Relaxed structures: P-3m1 ZrSe2(0001) on I-42d CuPN2(110)

4 cells of ZrSe2(0001) on 2 of CuPN2(110), with [1-100] along [1-10]; the film is strained by +1.0% and −4.3% in the plane and +2.7% along its normal. The learned potential PET-MAD placed the film on the substrate, for up to three pairs of terminations. DFT then relaxed up to 6 Å on each side of the interface, with the rest of the substrate held and the rest of the film rigid, and the same atoms of each slab alone.

The interface (24 Cu, 48 N, 24 P, 32 Se and 16 Zr atoms), relaxed in r2SCAN+rVV10:
144
Lattice="3.9928 4.8645 0 -5.9265 4.8645 0 0 0 56" pbc="T T F"
N -3.778 3.248 6.681
N 1.181 3.248 6.681
Cu -0.231 2.076 6.973
Cu -1.198 6.941 6.973
N -1.915 5.206 7.448
N 3.045 5.206 7.448
P -3.369 4.457 7.537
P 1.591 4.457 7.537
Cu -2.926 2.503 8.484
Cu 2.034 2.503 8.484
N -4.38 5.368 8.478
N 0.58 5.368 8.478
P -0.975 4.859 8.752
P 3.985 4.859 8.752
N -1.06 3.24 9.018
N -2.027 8.104 9.018
N -0.592 0.812 10.073
N -1.558 5.677 10.073
P -0.482 2.437 10.314
Cu -3.45 4.848 10.296
Cu 1.509 4.848 10.296
P -1.449 7.302 10.314
N 1.1 2.829 10.547
N 0.134 7.694 10.547
N -1.385 2.841 11.634
N -2.352 7.706 11.634
Cu 0 0 11.867
P -2.963 2.432 11.867
P 1.996 2.432 11.867
Cu -0.967 4.864 11.867
N -4.018 5.679 12.134
N 0.941 5.678 12.134
N -3.535 3.246 13.174
N 1.425 3.246 13.174
Cu -0.483 2.432 13.441
P -3.447 4.865 13.441
P 1.513 4.864 13.441
Cu -1.45 7.297 13.441
N -1.877 5.267 13.707
N 3.083 5.267 13.707
N -4.356 5.267 14.747
N 0.603 5.267 14.747
P 0 0 15.014
Cu -2.963 2.432 15.014
Cu 1.996 2.432 15.014
P -0.967 4.864 15.014
N -1.055 3.246 15.28
N -2.022 8.111 15.28
N -0.572 0.814 16.321
N -1.539 5.679 16.321
P -0.483 2.432 16.587
Cu -3.447 4.865 16.587
Cu 1.513 4.864 16.587
P -1.45 7.297 16.587
N 1.087 2.834 16.854
N 0.12 7.699 16.854
N -1.393 2.834 17.894
N -2.36 7.699 17.894
Cu 0 0 18.161
P -2.963 2.432 18.161
P 1.996 2.432 18.161
Cu -0.967 4.864 18.161
N -4.018 5.679 18.427
N 0.941 5.678 18.427
N -3.535 3.246 19.467
N 1.425 3.246 19.467
Cu -0.482 2.444 19.735
P -3.435 4.87 19.737
P 1.524 4.87 19.737
Cu -1.45 7.312 19.742
N -1.86 5.277 19.978
N 3.101 5.268 19.975
N -4.331 5.271 21.052
N 0.626 5.275 21.055
P 0.014 0.019 21.304
Cu -2.939 2.412 21.303
P -0.958 4.892 21.308
Cu -3.896 7.275 21.291
N -1.069 3.267 21.557
N -2.025 8.127 21.576
N -0.567 0.832 22.579
N -1.531 5.695 22.598
P -0.492 2.436 22.867
P -1.463 7.303 22.902
Cu -3.38 4.92 23.129
Cu 1.567 4.93 23.104
N 1.056 2.951 23.152
N 0.085 7.814 23.196
P -3.856 6.862 24.051
P 1.127 6.877 24.076
N -1.42 2.77 24.185
N -2.412 7.631 24.209
N -4.314 5.606 24.832
N 0.752 5.609 24.871
Cu -0.618 4.338 25.05
Cu -1.82 9.329 25.088
Se -0.222 3.852 27.418
Se 3.29 5.03 27.353
Se 0.285 7.506 27.411
Se -3.139 6.263 27.463
Zr -1.564 2.183 28.974
Zr 1.933 3.397 28.991
Zr -4.5 4.635 29.045
Zr -1.036 5.861 29.056
Se 0.552 1.774 30.58
Se -2.381 4.171 30.603
Se 1.108 5.407 30.593
Se -1.886 7.863 30.623
Se -0.274 3.759 33.627
Se 3.204 4.975 33.627
Se -3.237 6.191 33.627
Se 0.241 7.407 33.627
Zr -1.62 2.122 35.226
Zr 1.858 3.338 35.226
Zr -4.583 4.554 35.226
Zr -1.105 5.77 35.226
Se 0.511 1.7 36.825
Se -2.452 4.132 36.825
Se 1.026 5.348 36.825
Se -1.937 7.78 36.825
Se -0.274 3.759 39.986
Se 3.204 4.975 39.986
Se -3.237 6.191 39.986
Se 0.241 7.407 39.986
Zr -1.62 2.122 41.585
Zr 1.858 3.338 41.585
Zr -4.583 4.554 41.585
Zr -1.105 5.77 41.585
Se 0.511 1.7 43.184
Se -2.452 4.132 43.184
Se 1.026 5.348 43.184
Se -1.937 7.78 43.184
Se -0.331 3.708 46.194
Se 3.147 4.925 46.194
Se -3.294 6.141 46.194
Se 0.184 7.357 46.194
Zr -1.686 2.056 47.779
Zr 1.792 3.272 47.779
Zr -4.649 4.488 47.779
Zr -1.171 5.705 47.779
Se 0.444 1.634 49.372
Se -2.519 4.066 49.372
Se 0.959 5.282 49.372
Se -2.005 7.714 49.372

The strained slab of P-3m1 ZrSe2(0001) alone (32 Se and 16 Zr atoms), relaxed in r2SCAN+rVV10:
48
Lattice="3.9928 4.8645 0 -5.9265 4.8645 0 0 0 35.84" pbc="T T F"
Se -0.214 3.859 6.957
Se 3.264 5.074 6.954
Se -3.176 6.291 6.954
Se 0.302 7.505 6.955
Zr -1.56 2.202 8.549
Zr 1.915 3.418 8.549
Zr -4.525 4.633 8.541
Zr -1.047 5.851 8.552
Se 0.565 1.785 10.136
Se -2.401 4.218 10.136
Se 1.08 5.435 10.138
Se -1.883 7.869 10.137
Se -0.275 3.778 13.141
Se 3.203 4.994 13.141
Se -3.238 6.21 13.141
Se 0.24 7.426 13.141
Zr -1.621 2.141 14.74
Zr 1.857 3.357 14.74
Zr -4.585 4.573 14.74
Zr -1.107 5.789 14.74
Se 0.51 1.719 16.339
Se -2.454 4.151 16.339
Se 1.025 5.367 16.339
Se -1.939 7.799 16.339
Se -0.275 3.778 19.5
Se 3.203 4.994 19.5
Se -3.238 6.21 19.5
Se 0.24 7.426 19.5
Zr -1.621 2.141 21.099
Zr 1.857 3.357 21.099
Zr -4.585 4.573 21.099
Zr -1.107 5.789 21.099
Se 0.51 1.719 22.698
Se -2.454 4.151 22.698
Se 1.025 5.367 22.698
Se -1.939 7.799 22.698
Se -0.333 3.728 25.708
Se 3.145 4.944 25.708
Se -3.296 6.16 25.708
Se 0.182 7.376 25.708
Zr -1.687 2.075 27.293
Zr 1.791 3.291 27.293
Zr -4.65 4.508 27.293
Zr -1.172 5.724 27.293
Se 0.442 1.653 28.886
Se -2.521 4.085 28.886
Se 0.957 5.301 28.886
Se -2.006 7.734 28.886
